Relaxed crystal structures

CaMg5P4 (P-3m1), relaxed in r2SCAN:
{"group": "P-3m1", "cell": {"a": 4.188, "c": 13.488}, "sites": [["Ca", "1a", 0, 0, 0], ["Mg", "1b", 0, 0, 0.5], ["Mg", "2d", "1/3", "2/3", 0.1894], ["Mg", "2d", "1/3", "2/3", 0.6709], ["P", "2d", "1/3", "2/3", 0.3864], ["P", "2d", "1/3", "2/3", 0.8684]]}
